Relaxed structures: TiTa2Mo

In TiTa2Mo, one Ta atom in 18 was replaced by Zr, Sn or W. All runs used one cell of 36 atoms, in which the atoms and the lattice relaxed.

Zr substituting for Ta in TiTa2Mo (Immm), 1 in 18, relaxed in r2SCAN:
{"group": "Imm2", "cell": {"a": 9.771, "b": 13.91, "c": 9.127}, "sites": [["Mo", "2b", 0, 0.5, 0.5], ["Mo", "4c", 0.1696, 0, 0.005], ["Mo", "4d", 0, 0.1674, 0.5005], ["Mo", "8e", 0.1661, 0.3334, 0.9995], ["Ta", "2a", 0, 0, 0.237], ["Ta", "4c", 0.1659, 0.5, 0.2648], ["Ta", "4c", 0.1661, 0.5, 0.7355], ["Ta", "4d", 0, 0.3332, 0.7634], ["Ta", "4d", 0, 0.3335, 0.2365], ["Ta", "8e", 0.1657, 0.1666, 0.2641], ["Ta", "8e", 0.1697, 0.169, 0.7335], ["Ti", "2b", 0, 0.5, 0.9996], ["Ti", "4c", 0.1706, 0, 0.4982], ["Ti", "4d", 0, 0.168, 0.0015], ["Ti", "8e", 0.1671, 0.3333, 0.4998], ["Zr", "2a", 0, 0, 0.7649]]}

Zr substituting for Ta in TiTa2Mo (Immm), 1 in 18, relaxed in PBEsol:
{"group": "Imm2", "cell": {"a": 9.688, "b": 13.792, "c": 9.051}, "sites": [["Mo", "2b", 0, 0.5, 0.5002], ["Mo", "4c", 0.1694, 0, 0.0043], ["Mo", "4d", 0, 0.1675, 0.5003], ["Mo", "8e", 0.1662, 0.3334, 0.9997], ["Ta", "2a", 0, 0, 0.2384], ["Ta", "4c", 0.1657, 0.5, 0.2631], ["Ta", "4c", 0.1663, 0.5, 0.7371], ["Ta", "4d", 0, 0.3333, 0.762], ["Ta", "4d", 0, 0.3334, 0.2379], ["Ta", "8e", 0.1659, 0.1666, 0.2624], ["Ta", "8e", 0.1692, 0.1688, 0.7356], ["Ti", "2b", 0, 0.5, 0.9997], ["Ti", "4c", 0.17, 0, 0.4983], ["Ti", "4d", 0, 0.1679, 0.0012], ["Ti", "8e", 0.167, 0.3333, 0.4999], ["Zr", "2a", 0, 0, 0.7634]]}

Sn substituting for Ta in TiTa2Mo (Immm), 1 in 18, relaxed in r2SCAN:
{"group": "Imm2", "cell": {"a": 9.753, "b": 13.876, "c": 9.148}, "sites": [["Mo", "2b", 0, 0.5, 0.4997], ["Mo", "4c", 0.17, 0, 0.006], ["Mo", "4d", 0, 0.1659, 0.5006], ["Mo", "8e", 0.166, 0.333, 0.0005], ["Sn", "2a", 0, 0, 0.7539], ["Ta", "2a", 0, 0, 0.236], ["Ta", "4c", 0.1646, 0.5, 0.7379], ["Ta", "4c", 0.1669, 0.5, 0.265], ["Ta", "4d", 0, 0.3318, 0.7635], ["Ta", "4d", 0, 0.3342, 0.2388], ["Ta", "8e", 0.1643, 0.1655, 0.2645], ["Ta", "8e", 0.1719, 0.1697, 0.7335], ["Ti", "2b", 0, 0.5, 0.9993], ["Ti", "4c", 0.1731, 0, 0.4935], ["Ti", "4d", 0, 0.1663, 0.0004], ["Ti", "8e", 0.1669, 0.3325, 0.5013]]}

Sn substituting for Ta in TiTa2Mo (Immm), 1 in 18, relaxed in PBEsol:
{"group": "Imm2", "cell": {"a": 9.676, "b": 13.752, "c": 9.074}, "sites": [["Mo", "2b", 0, 0.5, 0.5003], ["Mo", "4c", 0.1703, 0, 0.0061], ["Mo", "4d", 0, 0.166, 0.5008], ["Mo", "8e", 0.1663, 0.3328, 0.0001], ["Sn", "2a", 0, 0, 0.7542], ["Ta", "2a", 0, 0, 0.2382], ["Ta", "4c", 0.1645, 0.5, 0.74], ["Ta", "4c", 0.1674, 0.5, 0.2631], ["Ta", "4d", 0, 0.3322, 0.762], ["Ta", "4d", 0, 0.3343, 0.2401], ["Ta", "8e", 0.1644, 0.1655, 0.2624], ["Ta", "8e", 0.1715, 0.1695, 0.7352], ["Ti", "2b", 0, 0.5, 0.999], ["Ti", "4c", 0.1723, 0, 0.4942], ["Ti", "4d", 0, 0.1662, 0.0001], ["Ti", "8e", 0.1665, 0.3326, 0.5012]]}

W substituting for Ta in TiTa2Mo (Immm), 1 in 18, relaxed in r2SCAN:
{"group": "Imm2", "cell": {"a": 9.731, "b": 13.813, "c": 9.121}, "sites": [["Mo", "2b", 0, 0.5, 0.5005], ["Mo", "4c", 0.1643, 0, 0.9962], ["Mo", "4d", 0, 0.1666, 0.4985], ["Mo", "8e", 0.1669, 0.3334, 0.0007], ["Ta", "2a", 0, 0, 0.2344], ["Ta", "4c", 0.1656, 0.5, 0.264], ["Ta", "4c", 0.1669, 0.5, 0.7363], ["Ta", "4d", 0, 0.3331, 0.7644], ["Ta", "4d", 0, 0.3332, 0.2365], ["Ta", "8e", 0.1642, 0.1644, 0.7372], ["Ta", "8e", 0.1674, 0.1669, 0.2642], ["Ti", "2b", 0, 0.5, 0.0004], ["Ti", "4c", 0.1648, 0, 0.5011], ["Ti", "4d", 0, 0.1673, 0.0008], ["Ti", "8e", 0.1673, 0.3335, 0.5004], ["W", "2a", 0, 0, 0.7592]]}

W substituting for Ta in TiTa2Mo (Immm), 1 in 18, relaxed in PBEsol:
{"group": "Imm2", "cell": {"a": 9.65, "b": 13.698, "c": 9.053}, "sites": [["Mo", "2b", 0, 0.5, 0.5005], ["Mo", "4c", 0.1646, 0, 0.9966], ["Mo", "4d", 0, 0.1666, 0.4987], ["Mo", "8e", 0.1669, 0.3334, 0.0005], ["Ta", "2a", 0, 0, 0.2361], ["Ta", "4c", 0.166, 0.5, 0.2624], ["Ta", "4c", 0.1669, 0.5, 0.7381], ["Ta", "4d", 0, 0.3331, 0.7627], ["Ta", "4d", 0, 0.3333, 0.2381], ["Ta", "8e", 0.1645, 0.1646, 0.7386], ["Ta", "8e", 0.1673, 0.1669, 0.2625], ["Ti", "2b", 0, 0.5, 0.0003], ["Ti", "4c", 0.1648, 0, 0.5011], ["Ti", "4d", 0, 0.1671, 0.0006], ["Ti", "8e", 0.167, 0.3335, 0.5004], ["W", "2a", 0, 0, 0.7584]]}
